Relaxed structures from a DFT study of the Σ13 (431)[-111] symmetric tilt grain boundary in L12 Al3Sc

They can include metastable forms and reference structures, such as a clean host or a free molecule. Learned potentials proposed many of the starting structures, and made any amorphous part.

One form of the boundary (90 Al and 30 Sc atoms), relaxed in r2SCAN:
120
Lattice="7.0782 0 0 -2.3594 12.0307 0 0 0 24.9948" pbc="T T T"
Al 2.373 3.248 0.175
Sc 4.708 9.244 0.167
Al 0.029 4.858 0.627
Al 2.365 10.86 0.608
Sc 2.364 0.476 0.986
Al 4.699 6.477 1.018
Al 0.006 2.081 1.373
Al 2.343 8.096 1.408
Al 0.037 9.72 1.731
Sc 4.739 3.699 1.758
Al 4.749 11.315 2.212
Al 2.368 5.325 2.287
Al 4.712 0.885 2.605
Sc -0.028 6.929 2.636
Al 4.681 8.539 2.93
Al 2.343 2.606 3.009
Al 0.04 4.202 3.523
Sc 2.438 10.185 3.528
Al 0.06 11.813 3.824
Al 4.694 5.74 3.874
Sc 0.007 1.387 4.097
Al 2.324 7.371 4.238
Al 4.676 2.99 4.399
Al -0.087 9.137 4.376
Al 4.698 0.354 5.63
Al 2.407 1.797 5.63
Sc 2.385 4.701 5.63
Al -0.041 6.321 5.63
Sc 4.708 7.954 5.63
Al 4.874 10.833 5.63
Al 4.676 2.99 6.861
Al -0.087 9.137 6.885
Al 2.324 7.371 7.022
Sc 0.007 1.387 7.163
Al 4.694 5.74 7.386
Al 0.06 11.813 7.437
Al 0.04 4.202 7.737
Sc 2.438 10.185 7.733
Al 2.343 2.606 8.251
Al 4.681 8.539 8.331
Sc -0.028 6.929 8.624
Al 4.712 0.885 8.656
Al 2.368 5.325 8.973
Al 4.749 11.315 9.049
Sc 4.739 3.699 9.503
Al 0.037 9.72 9.529
Al 0.006 2.081 9.887
Al 2.343 8.096 9.853
Al 4.699 6.477 10.243
Sc 2.364 0.476 10.274
Al 0.029 4.858 10.633
Al 2.365 10.86 10.652
Al 2.373 3.248 11.085
Sc 4.708 9.244 11.093
Al 4.718 1.609 11.47
Al 0.001 7.626 11.462
Al 0 0 11.879
Sc 2.359 6.015 11.879
Al 4.718 4.405 12.296
Al 0 10.422 12.288
Sc 0.011 2.787 12.664
Al 2.345 8.783 12.672
Al 2.354 1.171 13.105
Al 4.69 7.173 13.125
Al 0.02 5.554 13.515
Sc 2.355 11.555 13.484
Al 2.376 3.935 13.905
Al 4.713 9.949 13.87
Al 4.682 2.31 14.229
Sc -0.02 8.332 14.255
Al -0.03 0.716 14.709
Al 2.351 6.706 14.785
Sc 4.746 5.101 15.134
Al 0.007 11.146 15.102
Al 0.038 3.492 15.427
Al 2.376 9.425 15.507
Sc 2.281 1.846 16.025
Al 4.679 7.828 16.021
Al 4.659 0.218 16.321
Al 0.024 6.291 16.372
Sc 4.712 10.644 16.595
Al 2.395 4.66 16.736
Al 4.806 2.894 16.873
Al 0.043 9.041 16.896
Al -0.155 1.198 18.128
Sc 0.011 4.077 18.128
Al 4.76 5.709 18.128
Sc 2.334 7.33 18.128
Al 2.311 10.233 18.128
Al 0.021 11.677 18.128
Al 4.806 2.894 19.382
Al 0.043 9.041 19.359
Al 2.395 4.66 19.519
Sc 4.712 10.644 19.661
Al 4.659 0.218 19.934
Al 0.024 6.291 19.884
Sc 2.281 1.846 20.23
Al 4.679 7.828 20.235
Al 2.376 9.425 20.748
Al 0.038 3.492 20.828
Sc 4.746 5.101 21.121
Al 0.007 11.146 21.153
Al -0.03 0.716 21.546
Al 2.351 6.706 21.471
Al 4.682 2.31 22.026
Sc -0.02 8.332 22
Al 2.376 3.935 22.35
Al 4.713 9.949 22.385
Al 0.02 5.554 22.74
Sc 2.355 11.555 22.771
Al 2.354 1.171 23.15
Al 4.69 7.173 23.13
Sc 0.011 2.787 23.591
Al 2.345 8.783 23.583
Al 4.718 4.405 23.959
Al 0 10.422 23.967
Al 0 0 24.376
Sc 2.359 6.015 24.376
Al 4.718 1.609 24.785
Al 0.001 7.626 24.793

One form of the boundary (90 Al and 30 Sc atoms), relaxed in r2SCAN:
120
Lattice="7.0782 0 0 -2.3594 12.0307 0 0 0 24.7836" pbc="T T T"
Al 0.135 5.238 0.102
Sc 2.501 11.248 0.077
Al 2.491 0.844 0.445
Al 4.826 6.84 0.461
Sc 0.141 2.463 0.901
Al 2.497 8.465 0.888
Al 4.855 4.087 1.277
Al 0.151 10.093 1.277
Sc 2.497 5.689 1.731
Al -2.238 11.721 1.677
Al 4.863 1.291 2.1
Al 0.142 7.308 2.124
Sc 4.854 8.936 2.42
Al 2.523 2.917 2.479
Al 0.179 4.528 2.925
Al 2.509 10.569 2.949
Sc 2.485 0.133 3.206
Al 4.835 6.165 3.329
Al 0.165 1.758 3.709
Al 2.461 7.806 3.715
Sc 4.937 3.427 4.065
Al 0.166 9.465 4.113
Al 4.871 11.057 4.455
Al 2.508 4.925 4.672
Al 4.672 0.596 4.928
Sc 0.083 6.516 4.941
Al 4.86 8.294 5.132
Al 2.491 2.175 5.182
Sc 2.633 9.968 5.937
Al 0.26 3.809 6.271
Al 4.759 5.481 6.318
Al -0.188 1.035 6.359
Al 2.453 7.128 6.452
Al 0.171 8.671 6.615
Al 4.775 2.76 6.695
Sc -0.203 11.466 6.673
Al 2.281 2.124 7.758
Sc 4.715 8.084 7.826
Al 4.579 0.398 7.917
Al -0.117 6.325 7.954
Sc 2.296 4.923 8.33
Al 4.549 10.945 8.404
Al -0.202 9.479 8.987
Sc -0.182 1.766 9.148
Al 4.542 3.391 9.077
Al 2.235 7.691 9.192
Al 2.211 0.104 9.599
Al 4.592 6.068 9.721
Sc 2.231 10.479 10.025
Al -0.099 4.491 10.068
Al 2.188 2.888 10.462
Al 4.57 8.879 10.498
Al 4.563 1.226 10.822
Sc -0.126 7.264 10.818
Al 4.585 11.65 11.207
Al 2.23 5.65 11.258
Sc 4.587 4.011 11.729
Al -0.124 10.036 11.703
Al -0.137 2.386 12.036
Al 2.224 8.399 12.065
Sc 2.218 0.782 12.468
Al 4.584 6.793 12.494
Al 2.228 11.187 12.837
Al -0.108 5.19 12.853
Al 2.222 3.566 13.279
Sc 4.578 9.567 13.293
Al 4.568 1.938 13.669
Al -0.136 7.943 13.669
Al 6.957 0.31 14.068
Sc 2.221 6.342 14.123
Al 4.576 4.723 14.515
Al -0.144 10.739 14.491
Sc -0.135 3.095 14.812
Al 2.195 9.114 14.871
Al 2.21 1.462 15.34
Al 4.539 7.503 15.317
Sc 2.234 11.898 15.598
Al -0.116 5.865 15.721
Al 2.257 4.224 16.107
Al 4.553 10.272 16.101
Al 4.553 2.566 16.505
Sc -0.218 8.604 16.457
Al -0.152 0.973 16.847
Al 2.211 7.106 17.063
Sc 4.636 5.515 17.333
Al 0.047 11.434 17.32
Al -0.141 3.737 17.524
Al 2.228 9.855 17.574
Sc 2.085 2.062 18.329
Al -0.04 6.55 18.71
Al 4.459 8.222 18.662
Al 2.266 4.903 18.844
Al 4.906 10.995 18.751
Al 4.548 3.36 19.007
Sc 4.922 0.564 19.064
Al -0.056 9.27 19.087
Al 2.438 9.906 20.15
Sc 0.004 3.946 20.217
Al 4.836 5.705 20.346
Al 0.14 11.632 20.308
Sc 2.422 7.107 20.722
Al 0.17 1.086 20.796
Al 4.92 2.551 21.379
Al 0.176 8.64 21.469
Sc 4.9 10.265 21.54
Al 2.483 4.34 21.583
Al 2.507 11.927 21.991
Al 0.127 5.963 22.112
Sc 2.488 1.552 22.416
Al 4.818 7.54 22.459
Al 0.149 3.152 22.89
Al 2.53 9.143 22.854
Sc 4.845 4.766 23.21
Al 0.156 10.805 23.213
Al 0.133 0.381 23.599
Al 2.489 6.38 23.65
Al 4.843 1.995 24.095
Sc 0.132 8.02 24.121
Al 4.856 9.645 24.428
Al 2.495 3.632 24.457

One form of the boundary (186 Al and 62 Sc atoms), relaxed in r2SCAN:
248
Lattice="14.1564 0 0 -2.3594 12.0307 0 0 0 25.7976" pbc="T T T"
Al 12.954 3.471 0.005
Al -1.219 11.089 0.3
Al 5.859 11.068 0.317
Al 3.544 5.092 0.377
Al 10.59 5.094 0.375
Sc 5.882 0.686 0.773
Sc 12.96 0.668 0.816
Al 1.159 6.698 0.783
Al 8.22 6.676 0.785
Al -1.232 8.299 1.14
Al 5.864 8.258 1.15
Al 3.532 2.329 1.176
Al 10.598 2.299 1.176
Al 3.506 9.912 1.528
Al 10.568 9.911 1.531
Sc 8.246 3.914 1.568
Sc 1.184 3.95 1.587
Al 1.148 11.595 1.913
Al 5.882 5.521 1.992
Al 12.952 5.553 2.019
Al 8.249 11.52 2.005
Al 8.208 1.136 2.397
Al 1.152 1.176 2.4
Sc 3.509 7.144 2.379
Sc 10.562 7.159 2.424
Al 1.139 8.763 2.75
Al 12.969 2.788 2.806
Al 8.206 8.74 2.819
Al 5.87 2.846 2.85
Sc -1.247 10.411 3.031
Sc 5.875 10.376 3.041
Al 10.624 4.389 3.159
Al 3.648 4.456 3.342
Al 1.219 5.999 3.626
Al 3.552 11.999 3.587
Al 12.982 0.015 3.657
Al 8.18 5.907 3.7
Sc 10.574 1.542 3.922
Sc 3.538 1.672 3.948
Al -1.224 7.615 4.005
Al 5.867 7.389 4.064
Al 8.166 3.198 4.314
Al 1.187 3.257 4.293
Al 3.476 9.267 4.294
Al 10.529 9.328 4.381
Al 1.146 10.956 4.559
Sc 13.092 4.915 4.92
Al 8.186 10.916 5.031
Al 1.251 0.484 5.26
Al 8.211 0.312 5.421
Al 10.624 6.385 5.472
Al 5.92 1.718 5.618
Al 12.93 2.053 5.55
Al 3.536 6.357 5.552
Sc 1.158 8.039 5.588
Sc 8.251 8.039 5.637
Al 5.784 9.609 5.604
Al 10.565 3.648 5.696
Al -1.187 9.778 5.665
Sc 5.926 4.594 6.038
Sc 10.717 11.487 6.681
Al 1.095 2.836 6.824
Al 8.186 2.799 6.869
Al 10.729 8.723 6.999
Al 3.593 8.904 6.971
Al 1.376 10.406 6.982
Al -1.186 7.135 7.055
Sc 3.545 1.139 7.194
Sc 10.573 1.213 7.207
Al 5.951 7.279 7.155
Al 1.149 5.597 7.333
Al 8.368 5.6 7.39
Al 3.727 11.666 7.528
Al 3.564 3.976 7.817
Al 10.74 3.937 8.208
Sc 5.987 10 8.218
Al 13.005 2.304 8.342
Al 5.878 2.403 8.349
Sc -1.106 9.909 8.305
Al 1.184 8.23 8.5
Al 8.304 8.344 8.487
Sc 3.568 6.697 8.744
Al 1.153 0.706 8.777
Al 8.305 0.72 8.845
Sc 10.646 6.693 8.85
Al 5.928 5.127 9.097
Al 13.04 5.094 9.109
Al 8.367 11.133 9.183
Al 1.171 11.219 9.411
Sc 1.235 3.511 9.562
Sc 8.271 3.51 9.609
Al 3.544 9.505 9.674
Al 10.635 9.491 9.664
Al 3.568 1.9 9.994
Al 10.654 1.855 10.038
Al -1.164 7.809 10.109
Al 5.907 7.864 10.06
Sc 13.026 0.224 10.396
Sc 5.953 0.273 10.429
Al 1.211 6.232 10.429
Al 8.263 6.266 10.404
Al 3.578 4.643 10.766
Al 10.634 4.652 10.875
Al 5.923 10.656 10.904
Al -1.168 10.661 10.951
Al 5.921 3.039 11.203
Al 13.014 3.023 11.188
Sc 1.187 9.022 11.275
Sc 8.274 9.025 11.266
Al 1.221 1.407 11.613
Al 8.296 1.417 11.634
Al 3.564 7.408 11.635
Al 10.634 7.405 11.673
Sc 5.916 5.784 12.003
Al 8.29 11.808 12.021
Sc 13.009 5.782 12.073
Al 1.216 11.833 12.108
Al 1.224 4.176 12.432
Al 8.281 4.186 12.439
Al 3.568 10.195 12.471
Al 10.634 10.193 12.481
Sc 3.587 2.587 12.863
Sc 10.657 2.562 12.854
Al -1.157 8.56 12.904
Al 5.912 8.551 12.87
Al 13.016 0.942 13.199
Al 5.938 0.962 13.216
Al 1.207 6.936 13.274
Al 8.253 6.939 13.276
Al 10.638 5.333 13.682
Al 3.577 5.355 13.684
Sc 5.915 11.345 13.672
Sc -1.163 11.362 13.715
Al 13.029 3.731 14.039
Al 5.933 3.773 14.048
Al 1.199 9.732 14.074
Al 8.265 9.701 14.075
Al 1.229 2.12 14.43
Al 8.291 2.118 14.426
Sc 3.551 8.117 14.467
Sc 10.613 8.081 14.486
Al 10.649 0.436 14.812
Al 3.548 0.511 14.904
Al -1.155 6.478 14.918
Al 5.915 6.51 14.891
Sc 1.235 4.872 15.323
Sc 8.288 4.887 15.277
Al 3.589 10.894 15.296
Al 10.645 10.855 15.299
Al 10.658 3.268 15.648
Al 3.591 3.291 15.718
Al -1.172 9.243 15.705
Al 5.927 9.185 15.749
Sc 13.044 1.62 15.93
Sc 5.922 1.655 15.94
Al 1.173 7.641 16.058
Al 8.149 7.575 16.24
Al 8.245 0.032 16.486
Al 10.578 6.031 16.525
Al 3.617 6.123 16.599
Al -1.185 12.016 16.556
Sc 8.259 10.358 16.847
Sc 1.223 10.489 16.821
Al 13.021 4.416 16.904
Al 5.93 4.642 16.963
Al 8.321 2.764 17.193
Al 3.631 8.833 17.213
Al 10.61 8.774 17.191
Al 1.268 2.703 17.279
Al 10.651 1.074 17.458
Sc -1.295 7.115 17.819
Al 3.611 1.115 17.929
Al 10.546 11.547 18.158
Al 3.586 11.719 18.32
Al 1.173 5.646 18.37
Al -1.133 9.978 18.449
Al 6.013 2.421 18.502
Sc 3.546 3.992 18.535
Sc 10.639 3.992 18.487
Al 8.261 5.674 18.451
Al 5.877 10.313 18.517
Al 12.984 2.252 18.563
Al 1.232 8.383 18.595
Sc 5.871 7.436 18.937
Sc 1.08 0.543 19.58
Al 10.702 9.195 19.723
Al 3.611 9.231 19.768
Al 10.421 1.625 19.88
Al 8.204 3.126 19.87
Al 1.068 3.308 19.897
Al 12.984 4.895 19.954
Al 5.846 4.752 20.054
Sc 1.224 10.818 20.106
Sc 8.252 10.892 20.093
Al 10.648 6.434 20.232
Al 3.429 6.431 20.288
Al 8.071 0.365 20.426
Al 8.233 8.055 20.716
Sc 5.81 2.031 21.117
Al 1.057 8.094 21.107
Sc 12.903 2.121 21.204
Al 5.919 9.628 21.248
Al -1.208 9.727 21.24
Al 3.493 3.687 21.386
Al 10.613 3.801 21.398
Sc 8.229 5.334 21.643
Sc 1.151 5.338 21.748
Al 3.492 11.311 21.743
Al 10.644 11.324 21.676
Al -1.243 6.937 22.008
Al 5.869 6.904 21.995
Al 3.43 0.898 22.082
Al 10.626 0.811 22.31
Sc 3.526 8.52 22.508
Sc 10.562 8.519 22.461
Al 1.162 2.54 22.563
Al 8.253 2.525 22.573
Al 8.229 10.13 22.893
Al 1.143 10.176 22.937
Al 5.89 4.166 22.959
Al 12.961 4.221 23.008
Al 3.534 5.765 23.303
Al 10.586 5.799 23.327
Sc -1.229 11.806 23.295
Sc 5.844 11.757 23.328
Al 8.219 7.387 23.665
Al 5.874 1.375 23.803
Al 12.966 1.369 23.849
Al 1.163 7.379 23.773
Al -1.217 9.008 24.087
Al 5.876 8.991 24.102
Sc 3.523 3.006 24.165
Sc 10.61 3.009 24.174
Al 8.233 4.623 24.534
Al 3.501 10.614 24.533
Al 10.576 10.623 24.512
Al 1.163 4.625 24.572
Al 3.507 0.223 24.92
Sc 5.881 6.246 24.902
Al 10.581 0.198 25.006
Sc -1.212 6.248 24.972
Al 3.516 7.845 25.338
Al 10.573 7.854 25.331
Al 1.163 1.837 25.38
Al 8.229 1.836 25.37
Al 5.885 3.479 25.769
Sc 8.21 9.444 25.762
Sc 1.14 9.469 25.753

One form of the boundary (90 Al and 30 Sc atoms), relaxed in r2SCAN:
120
Lattice="7.0782 0 0 -2.3594 12.0307 0 0 0 24.9011" pbc="T T T"
Al 0.048 2.569 0.17
Sc 2.433 8.599 0.198
Al 4.781 4.196 0.536
Al 0.072 10.225 0.569
Al 2.411 5.827 0.961
Sc -2.296 11.822 1.003
Al 4.78 1.403 1.396
Al 0.086 7.425 1.376
Sc 2.411 3.038 1.733
Al 4.801 9.05 1.733
Al 0.073 4.656 2.195
Al 2.475 10.642 2.325
Sc 4.796 6.267 2.479
Al 2.395 0.27 2.628
Al 0.03 1.889 3.007
Al 2.426 7.917 3.09
Al 4.818 3.527 3.303
Sc 0.062 9.548 3.307
Al 2.461 5.134 3.757
Al 4.752 11.078 3.968
Al 0.028 6.75 4.153
Sc 4.72 0.745 4.251
Al 4.716 8.354 4.44
Al 2.358 2.361 4.474
Sc 0.129 4.04 5.171
Al 4.835 5.703 5.37
Al -0.001 11.576 5.543
Al 2.306 6.916 5.744
Sc 2.48 9.826 5.704
Al -0.007 1.179 5.811
Al 4.636 3.009 5.907
Al -0.177 8.816 5.931
Al 4.614 8.007 7.055
Sc 2.326 1.976 7.18
Al -0.174 6.359 7.189
Al 4.696 0.408 7.29
Al 2.385 4.81 7.572
Sc 4.784 10.911 7.668
Al 4.61 3.277 8.405
Al -0.048 9.265 8.358
Sc 2.253 7.608 8.549
Al -0.082 1.596 8.596
Al 4.659 5.973 8.926
Al -0.038 11.98 9.063
Sc -0.021 4.362 9.338
Al 2.346 10.402 9.268
Al 4.634 8.78 9.786
Al 2.279 2.741 9.857
Sc 4.65 1.111 10.209
Al -0.08 7.114 10.153
Al 2.31 5.515 10.554
Al 4.661 11.537 10.586
Sc -0.047 9.905 11.033
Al 4.674 3.903 11.06
Al -0.067 2.275 11.412
Al 2.313 8.294 11.378
Al 2.292 0.659 11.836
Sc 4.658 6.681 11.814
Al -0.054 5.052 12.171
Al 2.326 11.07 12.199
Sc 2.286 3.431 12.649
Al 4.671 9.462 12.62
Al 4.647 1.805 13.02
Al -0.062 7.835 12.987
Al 2.308 6.204 13.412
Sc 7.014 0.208 13.453
Al 4.633 4.605 13.826
Al -0.062 10.627 13.847
Al -0.082 2.981 14.183
Sc 2.307 8.992 14.183
Al 4.646 7.375 14.646
Al 2.243 1.388 14.776
Sc -0.078 5.763 14.93
Al 2.324 11.76 15.079
Al 2.293 4.113 15.541
Al 4.689 10.142 15.457
Sc 4.656 2.482 15.757
Al -0.099 8.503 15.754
Al 2.258 6.896 16.207
Al -0.033 0.953 16.418
Al 4.69 5.281 16.604
Sc -0.001 11.286 16.702
Al 0.003 3.677 16.89
Al 2.361 9.67 16.925
Sc 4.59 7.99 17.622
Al -0.116 6.328 17.82
Al 4.72 0.455 17.993
Sc 2.239 2.205 18.154
Al 2.413 5.115 18.195
Al 4.726 10.852 18.262
Al 4.896 3.215 18.382
Al 0.083 9.022 18.357
Al 0.105 4.024 19.506
Al 4.893 5.672 19.64
Sc 2.392 10.055 19.63
Al 0.023 11.623 19.74
Al 2.334 7.221 20.023
Sc -0.065 1.119 20.118
Al 4.767 2.765 20.809
Al 0.108 8.753 20.855
Sc 2.466 4.423 20.999
Al 4.8 10.434 21.046
Al 0.06 6.057 21.376
Al 4.757 0.051 21.514
Al 2.373 1.629 21.719
Sc 4.74 7.668 21.789
Al 0.084 3.251 22.237
Al 2.439 9.29 22.308
Al 4.799 4.917 22.603
Sc 0.069 10.92 22.66
Al 0.058 0.494 23.036
Al 2.408 6.516 23.005
Sc 4.766 2.125 23.483
Al 0.045 8.128 23.511
Al 2.406 3.736 23.828
Al 4.786 9.756 23.863
Sc 0.061 5.349 24.265
Al 2.427 11.372 24.286
Al 2.393 0.961 24.649
Al 4.773 6.979 24.621

The cleaved cell (90 Al and 30 Sc atoms), relaxed in r2SCAN:
120
Lattice="7.0782 0 0 -2.3594 12.0307 0 0 0 37.9948" pbc="T T F"
Al 2.503 1.839 6.953
Sc 4.645 7.881 7.001
Al -0.031 6.346 7.281
Al 4.744 0.34 7.438
Sc 2.309 4.614 7.665
Al 4.806 10.673 7.741
Al 4.716 3.013 8.045
Al -0.034 9.041 8.065
Sc 0.062 1.438 8.534
Al 2.29 7.379 8.493
Al 0.059 11.782 8.74
Al 4.715 5.753 8.84
Al -0.044 4.206 9.232
Sc 2.373 10.159 9.346
Al 2.417 2.529 9.686
Al 4.7 8.565 9.741
Al 4.73 0.94 10.127
Sc -0.046 6.941 10.195
Al 2.355 5.322 10.508
Al 4.742 11.338 10.521
Al -0.011 9.73 10.91
Sc 4.73 3.712 10.962
Al 0.017 2.085 11.324
Al 2.347 8.088 11.33
Sc 2.372 0.467 11.746
Al 4.693 6.479 11.739
Al 0.003 4.855 12.145
Al 2.365 10.887 12.129
Al 2.38 3.241 12.556
Sc 4.712 9.253 12.559
Al 4.724 1.623 12.942
Al -0.007 7.63 12.954
Sc 2.357 6.016 13.349
Al 0.009 0.004 13.356
Al 4.721 4.406 13.773
Al -0.003 10.427 13.752
Sc 0.015 2.779 14.134
Al 2.353 8.785 14.16
Al 2.357 1.17 14.579
Al 4.69 7.174 14.605
Al 0.016 5.557 14.991
Sc 2.361 11.558 14.951
Al 4.719 9.957 15.345
Al 2.381 3.934 15.38
Al 4.685 2.315 15.699
Sc -0.021 8.338 15.733
Al -0.025 0.717 16.181
Al 2.353 6.71 16.261
Sc 4.751 5.105 16.621
Al 0.003 11.151 16.572
Al 0.039 3.49 16.898
Al 2.376 9.432 16.977
Sc 2.28 1.847 17.504
Al 4.682 7.831 17.499
Al 4.659 0.22 17.796
Al 0.03 6.296 17.847
Sc 4.713 10.646 18.072
Al 2.4 4.659 18.217
Al 4.803 2.894 18.346
Al 0.05 9.049 18.37
Al -0.154 1.204 19.601
Sc 0.01 4.079 19.596
Al 4.759 5.711 19.602
Sc 2.335 7.334 19.635
Al 2.309 10.233 19.599
Al 0.022 11.677 19.596
Al 0.039 9.05 20.831
Al 4.808 2.895 20.855
Al 2.389 4.66 20.999
Sc 4.711 10.649 21.126
Al 4.656 0.222 21.401
Al 0.017 6.29 21.355
Sc 2.274 1.846 21.69
Al 4.676 7.831 21.709
Al 2.372 9.435 22.218
Al 0.035 3.492 22.299
Sc 4.74 5.102 22.586
Al -0.001 11.15 22.624
Al 2.345 6.706 22.925
Al -0.031 0.721 23.013
Al 4.677 2.312 23.496
Sc -0.027 8.336 23.469
Al 2.364 3.934 23.816
Al 4.714 9.96 23.858
Al 0.009 5.553 24.206
Sc 2.359 11.561 24.244
Al 2.347 1.167 24.624
Al 4.681 7.178 24.592
Al 2.355 8.789 25.03
Sc -0.003 2.779 25.065
Al 4.697 4.409 25.425
Al -0.003 10.429 25.435
Sc 2.348 6.026 25.833
Al 0.004 0 25.858
Al -0.009 7.63 26.25
Al 4.714 1.605 26.267
Sc 4.717 9.241 26.647
Al 2.343 3.25 26.658
Al 2.373 10.874 27.047
Al 0.003 4.854 27.079
Sc 2.372 0.48 27.45
Al 4.676 6.484 27.525
Al 2.359 8.093 27.844
Al -0.003 2.088 27.886
Sc 4.678 3.69 28.175
Al 0.023 9.736 28.195
Al 4.766 11.313 28.725
Al 2.347 5.312 28.772
Sc -0.006 6.956 29.025
Al 4.688 0.949 29.15
Al 2.374 2.593 29.642
Al 4.742 8.521 29.668
Sc 2.388 10.215 29.829
Al 0.032 4.144 29.938
Al 4.646 5.759 30.276
Al 0.047 11.841 30.321
Al 2.443 7.428 30.555
Sc -0.027 1.354 30.671
Al 0.019 9.151 30.863
Al 4.82 3.079 31.042

The cleaved cell (90 Al and 30 Sc atoms), relaxed in r2SCAN:
120
Lattice="7.0782 0 0 -2.3594 12.0307 0 0 0 37.9948" pbc="T T F"
Al 0.676 7.021 6.863
Al 2.457 1.846 7.096
Sc 4.885 7.71 7.159
Al -0.793 4.917 7.352
Al 4.712 0.314 7.573
Sc 2.246 4.663 7.845
Al 4.784 10.64 7.859
Al 4.647 2.95 8.156
Al 0.005 9.175 8.184
Sc 0.043 1.468 8.631
Al 2.467 7.415 8.72
Al 0.049 11.811 8.896
Al 4.606 5.782 9.192
Sc 2.395 10.188 9.512
Al 0.096 4.1 9.674
Al 2.423 2.514 9.835
Al 4.754 8.58 9.857
Sc -0.007 6.905 10.165
Al 4.752 0.925 10.27
Al 4.771 11.336 10.64
Al 2.369 5.312 10.7
Sc 4.741 3.68 11.138
Al 0.029 9.709 11.061
Al 0.033 2.035 11.492
Al 2.372 8.079 11.471
Sc 2.404 0.448 11.894
Al 4.739 6.479 11.904
Al 0.018 4.869 12.335
Al 2.395 10.874 12.281
Al 2.396 3.227 12.712
Sc 4.744 9.248 12.691
Al 4.744 1.607 13.102
Al 0.026 7.617 13.059
Sc 2.39 6.008 13.515
Al -2.318 12.012 13.514
Al 4.748 4.393 13.926
Al 0.03 10.407 13.894
Sc 0.042 2.761 14.293
Al 2.383 8.773 14.299
Al 2.384 1.149 14.732
Al 4.724 7.165 14.746
Al 0.041 5.544 15.142
Sc 2.388 11.542 15.101
Al 2.403 3.92 15.535
Al 4.751 9.94 15.49
Al 4.712 2.295 15.855
Sc 0.009 8.32 15.87
Al 0.002 0.7 16.337
Al 2.378 6.694 16.408
Al 0.032 11.132 16.723
Sc 4.775 5.091 16.756
Al 0.063 3.472 17.054
Al 2.405 9.415 17.128
Al 4.707 7.814 17.636
Sc 2.308 1.832 17.652
Al 4.691 0.208 17.945
Al 0.051 6.278 17.988
Sc 4.742 10.624 18.226
Al 2.425 4.646 18.363
Al 4.827 2.888 18.497
Al 0.075 9.026 18.512
Al -0.131 1.201 19.735
Sc 0.033 4.075 19.747
Al 4.782 5.708 19.745
Sc 2.355 7.324 19.746
Al 0.046 11.669 19.747
Al 2.33 10.223 19.751
Al 4.831 2.893 21.005
Al 0.053 9.051 20.974
Al 2.411 4.664 21.148
Sc 4.726 10.654 21.286
Al 4.668 0.215 21.549
Al 0.043 6.294 21.504
Al 4.692 7.833 21.848
Sc 2.297 1.847 21.854
Al 0.06 3.498 22.446
Al 2.385 9.429 22.368
Sc 4.765 5.101 22.738
Al 0.015 11.15 22.778
Al 2.364 6.709 23.082
Al -0.013 0.726 23.164
Al 4.694 2.309 23.644
Sc -0.013 8.344 23.62
Al 2.388 3.94 23.973
Al 4.726 9.957 24.009
Al 0.04 5.562 24.352
Sc 2.37 11.559 24.39
Al 4.698 7.185 24.734
Al 2.363 1.164 24.81
Sc 0.021 2.792 25.202
Al 2.357 8.789 25.212
Al 4.726 4.416 25.568
Al 0.002 10.436 25.594
Al 0.026 0.012 25.997
Sc 2.377 6.029 26
Al 4.722 1.614 26.4
Al 0.009 7.611 26.399
Al 2.371 3.25 26.81
Sc 4.722 9.229 26.782
Al 0.036 4.875 27.232
Al 2.36 10.865 27.189
Al 4.72 6.486 27.627
Sc 2.373 0.443 27.734
Al 0.05 2.134 28.013
Al 2.387 8.1 28.107
Sc 4.718 3.734 28.309
Al 0.069 9.654 28.291
Al 4.624 11.36 28.716
Al 2.373 5.379 28.933
Al 4.849 0.973 29.107
Sc 0 6.991 29.246
Al 2.351 2.744 29.649
Al 4.638 8.478 29.72
Sc 2.261 10.307 30.02
Al 0.064 4.198 30.116
Al 4.8 5.742 30.377
Al -0.773 10.586 30.605
Sc 0.129 1.295 30.758
Al 3.131 0.683 31.066
Al 4.827 2.992 31.132
